Relaxed structures from a DFT study of the reaction Si-O + H2O → Si-OH + H-O of one molecule with one Si-O bond in amorphous silicon oxycarbide with 9% C and no H (modelled as Si42C10O64)

They can include metastable forms, forms that only their symmetry keeps from distorting, and reference structures, such as a clean host or a free molecule. Many lattices were held, and may come from another functional. Learned potentials proposed many of the starting structures, and made any amorphous part.

A cell of the film with the gas or its products, at a minimum along the reaction's path (10 C, 2 H, 65 O and 42 Si atoms), relaxed in r2SCAN+rVV10:
119
Lattice="12.1767 0.158 0.2167 0.1586 11.6059 -0.4266 0.2166 -0.4225 12.1184" pbc="T T T"
O 0.688 0.445 0.001
Si 2.34 4.043 0.138
O 7.194 9.472 0.165
Si 4.447 6.024 0.266
C 4.855 7.856 0.522
C 3.688 2.805 0.575
Si 3.054 8.599 0.624
Si 5.419 3.314 0.948
Si 11.894 4.852 0.861
O 3.432 0.152 1.032
O 10.721 5.937 1.044
O 6.391 1.992 1.083
C 1.648 7.432 1.087
O 0.358 9.991 1.091
C 11.345 3.079 1.19
Si 9.394 2.996 1.351
C 8.294 4.595 1.421
Si 7.697 9.907 1.616
C 1.261 4.538 1.691
O 7.553 11.475 1.652
Si 3.117 1.548 1.797
O 3.777 5.751 1.81
Si 0.504 8.62 1.932
O 3.057 9.65 1.864
Si 9.515 5.729 2.055
O 9.234 9.694 2.068
O 1.548 1.744 2.18
Si 2.202 6.052 2.259
Si 5.694 7.79 2.303
O 11.237 8.103 2.31
Si 7.255 1.414 2.362
Si 0.491 2.968 2.394
O 5.684 3.918 2.464
O 8.889 7.125 2.499
O 8.718 2.112 2.565
O 6.34 6.356 2.626
O 6.849 8.905 2.558
Si 6.967 4.859 2.745
Si 9.776 8.422 2.866
O 5.165 10.87 2.946
O 3.891 1.595 3.223
Si 3.984 9.776 3.167
O 10.175 4.932 3.331
O 4.571 8.274 3.397
O 0.933 8.872 3.487
O 6.452 1.49 3.785
O 2.005 6.538 3.827
Si 5.036 0.764 4.017
O 12.185 3.05 4.162
O 7.689 4.593 4.191
O 3.098 10.351 4.36
O 9.755 8.489 4.479
Si 9.255 4.628 4.649
Si 1.115 7.703 4.601
O 11.886 7.156 5.23
O 9.8 3.228 5.268
Si 10.305 7.377 5.526
Si 3.454 11.401 5.545
O 4.681 0.559 5.601
Si 11.379 2.881 5.558
O 9.52 5.942 5.557
O 1.708 8.423 5.94
O 2.141 0.916 6.001
O 11.712 1.463 6.302
O 11.81 3.959 6.685
O 3.344 10.421 6.856
O 0.808 10.853 6.925
Si 0.836 0.835 6.965
O 10.021 7.983 6.982
Si 1.902 9.637 7.019
Si 11.086 4.32 8.093
O 11.172 5.915 8.093
O 1.251 1.781 8.225
O 9.547 3.782 8.218
Si 10.264 7.191 8.351
H 9.728 10.924 8.393
O 1.782 8.94 8.482
O 10.295 10.172 8.598
O 2.308 4.312 8.815
H 12.123 8.271 9.035
O 6.985 3.267 9.136
O 4.929 4.885 9.148
O 8.907 6.777 9.104
Si 1.286 3.072 9.249
O 3.384 6.941 9.191
O 11.935 3.772 9.342
O 11.206 8.125 9.32
Si 8.59 3.17 9.383
Si 3.408 5.312 9.53
O 9.015 1.606 9.589
Si 2.362 8.107 9.749
O 4.598 2.462 9.981
Si 5.667 3.703 9.991
O 6.793 7.849 10.201
Si 10.422 9.712 10.183
O 1.189 7.151 10.371
Si 8.348 7.424 10.488
O 3.579 0.15 10.593
O 8.805 4.043 10.732
O 11.347 1.346 10.764
O 9.402 8.592 10.825
O 9.679 11.07 10.82
Si 9.759 1.002 10.911
C 1.765 2.449 10.945
O 11.904 9.796 10.907
Si 3.515 1.729 10.954
O 5.298 9.857 11.053
C 2.644 9.221 11.234
Si 3.876 10.585 11.277
O 0.472 4.947 11.37
C 3.161 5.192 11.36
Si 6.097 8.53 11.506
Si 1.563 6.144 11.588
Si 0.302 1.475 11.682
O 8.222 6.332 11.696
Si 0.925 10.014 11.686
C 6.039 4.284 11.793
Si 7.891 4.739 11.899
O 9.133 1.809 12.142

A cell of the film after the reaction (10 C, 2 H, 65 O and 42 Si atoms), relaxed in r2SCAN+rVV10:
119
Lattice="12.1767 0.158 0.2167 0.1586 11.6059 -0.4266 0.2166 -0.4225 12.1184" pbc="T T T"
Si 2.32 4.031 0.124
O 7.202 9.439 0.155
Si 4.433 6.015 0.254
C 4.847 7.844 0.515
C 3.672 2.8 0.559
Si 3.051 8.588 0.624
Si 11.875 4.847 0.846
Si 5.405 3.311 0.932
O 3.409 0.145 1.026
O 10.717 5.945 1.047
O 6.376 1.991 1.057
C 1.635 7.429 1.087
O 0.396 10.019 1.147
C 11.326 3.075 1.166
Si 9.377 2.984 1.312
C 8.289 4.597 1.407
Si 7.688 9.901 1.605
O 7.524 11.467 1.615
C 1.242 4.529 1.674
Si 3.099 1.546 1.783
O 3.762 5.74 1.798
O 3.063 9.639 1.861
Si 0.51 8.625 1.954
Si 9.505 5.735 2.052
O 9.218 9.706 2.088
O 1.529 1.737 2.165
Si 7.243 1.407 2.331
Si 2.188 6.038 2.252
Si 5.683 7.785 2.296
O 11.232 8.126 2.313
Si 0.467 2.958 2.375
O 5.679 3.913 2.449
O 8.706 2.101 2.531
O 8.884 7.137 2.495
O 6.833 8.905 2.549
O 6.331 6.351 2.614
Si 6.961 4.855 2.733
Si 9.77 8.43 2.875
O 5.162 10.873 2.945
O 3.88 1.599 3.204
Si 3.985 9.776 3.166
O 10.165 4.96 3.34
O 4.566 8.27 3.398
O 0.944 8.855 3.508
O 6.446 1.491 3.757
O 2 6.515 3.824
Si 5.029 0.775 3.999
O 12.157 3.038 4.142
O 7.681 4.613 4.184
O 3.09 10.362 4.347
O 9.761 8.49 4.491
Si 1.131 7.684 4.617
Si 9.244 4.65 4.654
O 11.895 7.152 5.248
O 9.78 3.241 5.259
Si 11.354 2.867 5.541
Si 10.315 7.385 5.543
Si 3.44 11.428 5.521
O 4.662 0.594 5.582
O 9.514 5.96 5.58
O 2.107 0.922 5.973
O 1.738 8.405 5.951
O 11.681 1.444 6.278
O 11.796 3.933 6.677
O 3.344 10.461 6.835
Si 0.806 0.819 6.941
O 0.788 10.825 6.885
O 10.07 8.02 7.007
Si 1.926 9.64 7.01
H 10.807 9.958 7.96
Si 11.062 4.283 8.084
O 11.16 5.878 8.095
O 1.224 1.755 8.208
O 9.524 3.758 8.203
Si 10.284 7.17 8.361
O 1.869 9.013 8.493
O 10.359 10.36 8.711
O 2.281 4.294 8.804
O 6.961 3.269 9.117
O 4.901 4.88 9.137
O 8.894 6.768 9.069
Si 1.265 3.047 9.234
O 3.337 6.926 9.19
O 11.913 3.746 9.336
O 11.264 8.112 9.267
Si 8.564 3.149 9.371
Si 3.378 5.297 9.519
O 8.972 1.593 9.578
Si 2.346 8.121 9.737
H 11.948 7.67 9.834
O 4.575 2.455 9.964
Si 5.646 3.697 9.974
O 6.778 7.845 10.182
Si 10.438 9.72 10.222
O 1.145 7.154 10.356
Si 8.335 7.417 10.455
O 3.567 0.135 10.589
O 11.328 1.324 10.735
O 8.783 4.041 10.71
O 9.4 8.576 10.789
Si 9.736 0.963 10.867
Si 3.499 1.716 10.941
C 1.746 2.435 10.932
O 9.688 11.049 10.885
O 11.887 9.697 11.006
O 5.292 9.85 11.066
C 2.634 9.204 11.245
C 3.136 5.189 11.35
Si 3.866 10.572 11.275
O 0.446 4.957 11.355
Si 6.094 8.518 11.499
Si 1.547 6.141 11.59
Si 0.273 1.461 11.656
O 8.214 6.329 11.668
Si 0.925 10.003 11.724
C 6.021 4.28 11.778
Si 7.879 4.737 11.881
O 0.876 0.009 12.099
O 9.127 1.804 12.102

A cell of the film after the gas was taken out (10 C, 64 O and 42 Si atoms), relaxed in r2SCAN+rVV10:
116
Lattice="12.1767 0.158 0.2167 0.1586 11.6059 -0.4266 0.2166 -0.4225 12.1184" pbc="T T T"
Si 0.799 10.418 -0.236
O 0.74 0.417 0.034
Si 2.359 4.01 0.175
O 7.171 9.461 0.223
Si 4.458 5.977 0.323
C 3.701 2.755 0.606
C 4.883 7.8 0.569
Si 3.091 8.551 0.691
Si 11.917 4.791 0.886
Si 5.432 3.252 0.975
O 3.46 0.102 1.071
O 6.428 1.941 1.098
O 10.733 5.857 1.067
C 11.375 3.009 1.178
C 1.673 7.404 1.16
Si 9.428 2.827 1.27
O 0.516 10.052 1.317
C 8.319 4.46 1.437
C 1.272 4.49 1.734
Si 7.697 9.847 1.676
O 7.548 11.412 1.719
Si 3.134 1.498 1.834
O 3.787 5.707 1.871
O 3.137 9.593 1.935
Si 0.554 8.603 2.034
Si 9.529 5.622 2.071
O 9.245 9.633 2.073
O 1.569 1.699 2.24
Si 2.209 6.01 2.327
Si 5.726 7.708 2.345
O 11.273 8.094 2.277
Si 7.271 1.356 2.392
Si 0.504 2.921 2.439
O 8.761 2.005 2.533
O 5.688 3.841 2.498
O 8.921 7.045 2.466
O 6.381 6.267 2.623
O 6.884 8.818 2.612
Si 6.987 4.761 2.768
Si 9.802 8.346 2.839
O 5.226 10.81 3.035
Si 4.051 9.706 3.245
O 3.923 1.532 3.25
O 10.184 4.88 3.373
O 4.624 8.194 3.461
O 0.93 8.813 3.599
O 6.477 1.461 3.818
O 2.006 6.489 3.904
Si 5.067 0.722 4.066
O 12.195 3.049 4.212
O 7.695 4.521 4.221
O 9.778 8.412 4.448
O 3.146 10.277 4.424
Si 9.256 4.587 4.688
Si 1.118 7.647 4.709
O 9.808 3.205 5.33
O 11.883 7.1 5.313
Si 10.29 7.335 5.545
O 4.679 0.545 5.645
Si 11.399 2.947 5.631
O 9.503 5.906 5.59
Si 3.455 11.371 5.58
O 2.124 0.871 5.994
O 1.688 8.401 6.046
O 11.735 1.555 6.408
O 11.78 4.114 6.699
O 3.323 10.434 6.911
Si 0.858 0.846 7.012
O 9.945 7.994 6.96
O 0.787 10.87 6.993
Si 1.885 9.643 7.103
Si 11.134 4.507 8.146
O 1.323 1.8 8.244
O 9.581 3.994 8.292
O 11.286 6.112 8.254
Si 10.326 7.398 8.401
O 1.841 9.023 8.588
O 2.348 4.316 8.848
O 11.031 8.665 9.109
O 7.038 3.319 9.173
O 4.949 4.894 9.215
O 9.023 6.864 9.209
Si 1.318 3.086 9.269
O 11.979 3.818 9.334
O 3.347 6.94 9.264
Si 8.652 3.239 9.393
O 9.132 1.688 9.497
Si 3.422 5.316 9.589
Si 2.303 8.098 9.814
O 4.646 2.435 10.01
Si 5.696 3.695 10.027
O 9.874 10.912 10.116
O 6.869 7.82 10.269
O 1.134 7.14 10.446
Si 10.562 9.471 10.427
O 3.604 0.115 10.633
Si 8.409 7.381 10.61
Si 9.882 0.907 10.702
O 11.465 1.276 10.706
O 8.853 3.95 10.836
Si 3.547 1.699 10.973
C 1.802 2.433 10.959
O 9.487 8.489 11.134
O 5.298 9.79 11.058
C 2.656 9.178 11.324
O 11.876 9.688 11.306
Si 3.892 10.539 11.311
O 0.502 4.908 11.412
C 3.17 5.173 11.416
Si 6.106 8.482 11.545
Si 1.565 6.13 11.649
Si 0.359 1.438 11.679
C 6.05 4.235 11.84
O 8.23 6.251 11.763
Si 7.899 4.663 11.957
O 9.275 1.453 12.107

A cell of the film with the gas or its products, at a minimum along the reaction's path (10 C, 2 H, 65 O and 42 Si atoms), relaxed in r2SCAN+rVV10:
119
Lattice="11.5211 0.0333 0.2848 0.0338 11.5168 0.5109 0.2905 0.5199 11.7174" pbc="T T T"
O 0.32 8.814 0.465
Si 11.076 0.759 0.58
Si 7.938 7.433 0.644
O 4.889 2.664 0.825
C 4.329 5.52 0.864
O 9.744 1.359 1.31
O 1.634 4.478 1.393
Si 0.423 3.352 1.48
O 7.003 4.51 1.499
O 11.36 6.473 1.489
O 2.721 1.268 1.569
Si 9.981 5.619 1.622
O 6.636 7.093 1.561
O 8.776 8.45 1.617
O 10.479 4.117 1.945
Si 5.913 5.7 1.868
Si 0.553 9.296 1.997
Si 3.996 2.156 2.074
Si 2.966 5.134 2.125
C 0.273 11.129 2.147
O 7.422 1.436 2.315
Si 1.496 0.669 2.503
O 2.006 8.861 2.535
Si 8.929 1.061 2.653
O 9.257 6.265 2.918
O 4.887 1.134 2.962
C 0.761 2.329 3.058
C 3.586 3.669 3.14
O 2.611 6.447 3.057
Si 9.206 7.897 3.107
O 5.567 5.601 3.446
Si 6.333 1.609 3.483
C 10.769 8.701 3.608
O 9.076 10.998 3.565
Si 2.488 7.924 3.772
Si 10.587 10.506 3.821
O 6.308 3.154 3.877
O 9.555 1.762 3.975
Si 2.099 3.203 4.08
Si 5.106 4.185 4.112
O 2.188 11.22 4.166
O 8.111 8.078 4.272
O 3.919 8.547 4.263
Si 10.902 2.384 4.604
O 6.82 0.781 4.743
O 1.409 4.564 4.667
O 10.441 3.876 5.077
O 11.309 10.852 5.247
O 2.562 2.198 5.283
Si 11.201 8.023 5.336
C 1.432 8.443 5.326
Si 1.36 10.359 5.298
O 11.022 6.407 5.401
O 5.048 4.309 5.72
Si 11.51 4.908 5.696
O 3.604 6.47 5.682
O 5.906 7.682 5.657
Si 4.342 7.944 5.709
Si 7.382 8.279 5.679
O 7.306 9.86 5.944
O 11.568 1.732 5.973
Si 1.552 1.369 6.248
O 4.941 10.937 6.399
Si 6.542 11.203 6.354
Si 4.165 5.272 6.636
O 10.342 8.622 6.616
O 8.092 7.554 6.935
C 1.92 11.073 6.873
O 0.264 4.569 6.983
O 2.947 4.407 7.2
Si 1.869 8.072 7.188
C 3.682 8.63 7.364
Si 3.696 10.564 7.377
O 7.18 11.755 7.727
O 1.838 1.784 7.797
O 4.983 6.052 7.794
O 1.649 6.575 7.788
Si 9.247 8.302 7.796
Si 1.57 4.947 7.864
O 0.871 8.963 8.178
Si 0.888 10.57 8.374
Si 4.626 7.462 8.533
O 8.644 9.662 8.467
O 3.95 11.563 8.688
O 11.05 11.491 8.817
Si 2.635 0.807 8.864
O 9.753 7.285 8.942
O 5.993 8.181 9.035
Si 7.804 10.966 8.982
O 1.563 4.22 9.294
Si 10.283 0.813 9.51
O 10.435 2.438 9.491
O 1.725 11.025 9.714
O 3.848 6.977 9.873
O 6.509 10.573 9.905
O 8.757 11.917 9.878
O 10.671 5.056 9.971
O 2.839 1.802 10.099
Si 10.322 6.621 10.305
Si 6.213 9.065 10.385
Si 2.207 3.286 10.459
Si 10.521 3.593 10.66
O 11.789 7.276 10.671
O 10.188 9.384 10.733
O 3.594 4.122 10.799
H 9.29 9.735 10.751
O 6.488 4.754 10.864
O 7.619 8.672 11.062
O 8.993 3.705 11.343
Si 4.012 7.395 11.441
O 4.954 8.755 11.378
C 0.589 2.976 11.517
H 10.667 9.817 11.459
O 10.92 11.944 11.495
Si 4.987 4.49 11.578
Si 7.953 4.909 11.709
C 9.161 6.439 11.8
Si 0.895 7.774 11.762
O 2.487 7.662 11.888

A cell of the film after the reaction (10 C, 2 H, 65 O and 42 Si atoms), relaxed in r2SCAN+rVV10:
119
Lattice="11.5211 0.0333 0.2848 0.0338 11.5168 0.5109 0.2905 0.5199 11.7174" pbc="T T T"
O 0.263 8.849 0.447
Si 11.252 0.768 0.633
Si 7.94 7.386 0.635
O 4.872 2.675 0.821
C 4.313 5.537 0.867
O 9.784 1.24 1.177
O 1.665 4.473 1.423
O 11.386 6.453 1.437
Si 0.476 3.342 1.512
O 6.97 4.501 1.523
O 2.751 1.218 1.608
Si 10.014 5.583 1.607
O 6.64 7.089 1.571
O 8.811 8.391 1.582
Si 5.896 5.706 1.877
O 10.522 4.091 1.958
Si 0.539 9.266 2.011
Si 4.017 2.139 2.082
Si 2.99 5.112 2.155
C 0.31 11.103 2.214
O 7.471 1.454 2.258
Si 8.972 1.017 2.547
O 1.998 8.803 2.506
Si 1.534 0.632 2.56
O 4.947 1.119 2.922
O 9.305 6.22 2.91
C 0.801 2.302 3.081
O 2.604 6.415 3.074
Si 9.223 7.85 3.08
C 3.611 3.636 3.171
Si 6.391 1.599 3.444
O 5.559 5.584 3.454
O 9.077 10.965 3.512
C 10.767 8.667 3.607
Si 2.475 7.894 3.767
Si 10.578 10.476 3.828
O 9.607 1.734 3.86
O 6.35 3.133 3.886
Si 2.123 3.167 4.115
Si 5.141 4.158 4.128
O 8.115 7.996 4.231
O 3.914 8.497 4.245
O 2.193 11.171 4.224
Si 10.909 2.345 4.585
O 6.836 0.715 4.683
O 1.424 4.533 4.677
O 10.448 3.832 5.069
O 2.527 2.155 5.333
Si 11.194 7.97 5.337
C 1.423 8.395 5.322
Si 1.32 10.306 5.322
O 11.273 10.798 5.268
O 11.02 6.354 5.397
O 5.891 7.53 5.589
Si 7.341 8.186 5.613
O 5.092 4.295 5.735
Si 11.517 4.86 5.696
O 3.578 6.417 5.697
Si 4.342 7.88 5.684
O 7.159 9.765 5.788
O 11.516 1.67 5.97
O 4.756 10.9 6.137
Si 6.37 11.095 6.186
Si 1.49 1.313 6.267
O 10.336 8.549 6.622
Si 4.197 5.246 6.654
O 8.058 7.519 6.896
C 1.846 11.02 6.892
O 0.288 4.513 6.98
O 3 4.351 7.23
Si 1.895 8.005 7.175
C 3.696 8.607 7.325
Si 3.652 10.556 7.29
O 6.801 11.503 7.658
O 1.747 1.705 7.827
O 5.015 6.063 7.791
O 1.681 6.509 7.787
Si 9.206 8.253 7.776
Si 1.601 4.882 7.858
O 0.908 8.864 8.189
O 8.618 9.63 8.406
Si 0.909 10.465 8.428
Si 4.657 7.486 8.513
O 3.984 11.616 8.54
O 8.69 0.663 8.68
Si 2.668 0.762 8.827
Si 7.757 10.966 8.819
O 9.678 7.235 8.952
O 5.989 8.291 8.985
O 11.024 11.188 9.09
O 1.558 4.163 9.289
Si 10.051 0.585 9.623
O 1.91 10.875 9.672
O 10.371 2.211 9.778
O 3.916 6.977 9.865
O 10.66 4.957 10.02
O 6.687 10.606 10.034
O 2.871 1.769 10.063
Si 10.264 6.525 10.292
Si 6.277 9.08 10.383
Si 2.232 3.248 10.452
O 11.627 7.389 10.646
Si 10.497 3.493 10.764
O 3.604 4.115 10.776
O 6.487 4.754 10.876
O 7.661 8.547 11.008
H 0.31 10.945 11.319
O 8.973 3.673 11.44
Si 4.015 7.426 11.427
O 4.999 8.764 11.369
H 8.452 11.183 11.379
O 9.415 11.264 11.404
O 11.651 11.934 11.457
C 0.658 2.98 11.572
Si 4.978 4.501 11.574
Si 7.935 4.884 11.747
Si 0.854 7.812 11.71
C 9.156 6.385 11.814
O 2.456 7.713 11.771

A cell of the film with the gas or its products, at a minimum along the reaction's path (10 C, 2 H, 65 O and 42 Si atoms), relaxed in r2SCAN+rVV10:
119
Lattice="11.5211 0.0333 0.2848 0.0338 11.5168 0.5109 0.2905 0.5199 11.7174" pbc="T T T"
O 0.193 8.747 0.501
Si 11.05 0.698 0.608
Si 7.88 7.4 0.682
O 4.807 2.666 0.845
C 4.244 5.527 0.893
O 9.712 1.319 1.321
O 11.351 6.367 1.386
Si 0.387 3.294 1.53
O 1.598 4.406 1.513
O 6.906 4.469 1.524
O 2.691 1.226 1.615
Si 9.965 5.567 1.612
O 6.561 7.078 1.578
O 8.752 8.396 1.627
Si 5.842 5.683 1.893
O 10.433 4.052 1.953
Si 0.5 9.229 1.986
Si 3.958 2.131 2.111
Si 2.922 5.097 2.19
C 0.242 11.077 2.176
O 7.4 1.393 2.344
Si 1.464 0.606 2.536
O 1.948 8.842 2.587
Si 8.906 1 2.667
O 9.27 6.213 2.923
O 4.871 1.112 2.978
C 0.727 2.261 3.1
O 2.559 6.415 3.102
Si 9.188 7.842 3.111
C 3.566 3.635 3.198
Si 6.313 1.585 3.511
O 5.52 5.581 3.476
C 10.731 8.642 3.644
O 9.049 10.936 3.569
Si 2.431 7.894 3.801
Si 10.561 10.446 3.84
O 6.298 3.134 3.893
O 9.529 1.681 4.003
Si 2.066 3.146 4.112
Si 5.095 4.156 4.149
O 8.052 8.001 4.243
O 2.154 11.162 4.207
O 3.863 8.516 4.296
Si 10.87 2.305 4.639
O 1.364 4.508 4.687
O 6.774 0.772 4.788
O 10.393 3.798 5.097
O 2.526 2.142 5.318
Si 1.323 10.293 5.33
O 11.273 10.784 5.278
O 10.967 6.342 5.406
Si 11.157 7.959 5.359
C 1.389 8.372 5.367
Si 7.335 8.248 5.644
Si 11.454 4.847 5.691
O 3.579 6.424 5.721
O 5.858 7.657 5.663
Si 4.297 7.906 5.732
O 5.084 4.299 5.76
O 7.301 9.832 5.896
O 11.534 1.666 6.019
Si 1.525 1.299 6.278
O 4.937 10.856 6.43
Si 6.535 11.155 6.37
Si 4.161 5.232 6.664
O 10.314 8.525 6.665
O 8.017 7.53 6.913
C 1.899 11.006 6.901
O 0.216 4.515 6.984
O 2.936 4.329 7.162
Si 1.842 7.993 7.216
C 3.65 8.574 7.396
Si 3.679 10.507 7.398
O 7.207 11.672 7.736
O 1.819 1.702 7.83
Si 1.554 4.837 7.82
Si 9.172 8.227 7.8
O 4.916 6 7.873
O 1.646 6.482 7.855
O 0.856 8.889 8.209
Si 0.887 10.498 8.413
O 8.685 9.606 8.518
Si 4.604 7.44 8.575
O 3.948 11.509 8.703
Si 2.631 0.731 8.894
O 9.531 7.126 8.93
O 11.045 11.408 8.888
Si 7.841 10.919 9.012
O 5.978 8.143 9.067
O 1.536 4.056 9.228
Si 10.283 0.798 9.544
O 10.437 2.439 9.529
O 1.741 10.939 9.744
O 3.82 7.011 9.949
O 6.535 10.543 9.921
O 8.763 11.924 9.872
O 2.829 1.724 10.135
O 10.777 5.12 10.164
H 2.3 6.279 10.223
H 0.857 5.604 10.321
Si 10.128 6.654 10.354
Si 6.257 9.038 10.404
Si 2.183 3.203 10.472
Si 10.511 3.576 10.723
O 11.274 7.75 10.693
O 3.55 4.093 10.773
O 1.528 6.121 10.815
O 6.419 4.734 10.885
O 7.67 8.632 11.056
O 8.951 3.704 11.326
O 5.018 8.769 11.424
Si 3.983 7.498 11.532
O 10.913 11.908 11.511
C 0.574 2.932 11.552
Si 4.914 4.49 11.596
Si 7.877 4.875 11.742
Si 0.855 7.734 11.653
C 9.047 6.383 11.847
O 2.493 7.98 11.893

A cell of the film after the reaction (10 C, 2 H, 65 O and 42 Si atoms), relaxed in r2SCAN+rVV10:
119
Lattice="11.5211 0.0333 0.2848 0.0338 11.5168 0.5109 0.2905 0.5199 11.7174" pbc="T T T"
O 0.285 8.792 0.501
Si 11.14 0.673 0.655
Si 7.992 7.43 0.753
O 4.89 2.625 0.861
C 4.316 5.512 0.881
O 6.957 4.55 1.325
O 9.792 1.292 1.35
O 1.681 4.422 1.452
O 2.77 1.233 1.627
Si 0.464 3.317 1.566
O 11.474 6.431 1.575
O 6.643 7.132 1.619
Si 10.062 5.621 1.736
O 8.823 8.458 1.718
Si 5.929 5.71 1.83
O 10.538 4.095 2.039
Si 0.595 9.246 2.021
Si 4.045 2.124 2.131
Si 3.007 5.107 2.167
C 0.349 11.087 2.217
O 7.471 1.334 2.374
O 2.063 8.822 2.546
Si 1.562 0.63 2.569
Si 8.988 1.014 2.711
O 4.937 1.111 3.032
C 0.821 2.29 3.131
O 9.374 6.261 3.061
O 2.651 6.415 3.107
C 3.643 3.644 3.188
Si 9.283 7.892 3.188
O 5.623 5.579 3.423
Si 6.392 1.581 3.534
C 10.856 8.676 3.669
O 9.164 10.966 3.658
O 6.395 3.149 3.834
Si 2.55 7.903 3.793
Si 10.676 10.474 3.888
O 9.609 1.76 4.014
Si 2.166 3.178 4.133
Si 5.191 4.17 4.103
O 2.279 11.189 4.226
O 8.194 8.1 4.349
O 3.989 8.509 4.284
Si 10.957 2.356 4.668
O 1.482 4.547 4.715
O 6.871 0.828 4.849
O 10.512 3.852 5.156
O 11.402 10.842 5.305
O 2.611 2.187 5.356
Si 11.285 8.008 5.383
C 1.518 8.423 5.373
Si 1.444 10.335 5.354
O 11.102 6.392 5.514
O 5.175 4.288 5.72
Si 11.59 4.887 5.75
O 3.706 6.436 5.733
O 5.989 7.688 5.694
Si 4.421 7.926 5.735
Si 7.457 8.298 5.744
O 11.61 1.698 6.044
O 7.38 9.878 6.019
Si 1.601 1.345 6.306
Si 6.619 11.221 6.443
O 5.018 10.944 6.463
O 10.407 8.66 6.619
Si 4.322 5.248 6.662
C 1.991 11.053 6.934
O 0.395 4.525 7.034
O 8.167 7.569 7.004
Si 1.974 8.055 7.225
O 3.127 4.364 7.288
C 3.782 8.612 7.399
Si 3.779 10.555 7.433
O 5.148 6.034 7.806
O 1.77 6.544 7.804
Si 9.346 8.336 7.822
O 7.257 11.737 7.83
O 1.871 1.768 7.859
Si 1.732 4.926 7.851
O 0.976 8.923 8.233
Si 0.976 10.528 8.435
O 8.758 9.666 8.546
Si 4.745 7.432 8.56
O 4.02 11.573 8.736
Si 2.694 0.789 8.912
O 9.972 7.368 8.932
O 11.101 11.382 8.932
H 8.003 5.504 9.059
O 6.107 8.133 9.086
Si 7.875 10.927 9.085
O 1.586 4.277 9.346
Si 10.34 0.73 9.616
O 10.469 2.37 9.613
H 0.315 4.916 9.717
O 1.814 10.994 9.768
O 8.419 5.708 9.911
O 3.928 6.918 9.862
O 6.566 10.518 9.972
O 8.814 11.878 9.988
O 2.858 1.796 10.145
O 10.835 4.98 10.178
Si 10.105 6.589 10.362
Si 2.214 3.257 10.533
Si 6.309 9.002 10.454
O 11.618 7.3 10.735
O 6.379 4.661 10.794
Si 10.48 3.441 10.859
O 3.556 4.109 10.877
O 7.731 8.631 11.117
O 8.992 3.699 11.438
Si 4.01 7.363 11.432
O 5.007 8.693 11.392
Si 7.948 5.02 11.485
C 0.612 2.924 11.595
Si 4.982 4.455 11.619
O 11.007 11.856 11.572
O 2.463 7.663 11.772
Si 0.853 7.764 11.772
C 9.249 6.467 12.005
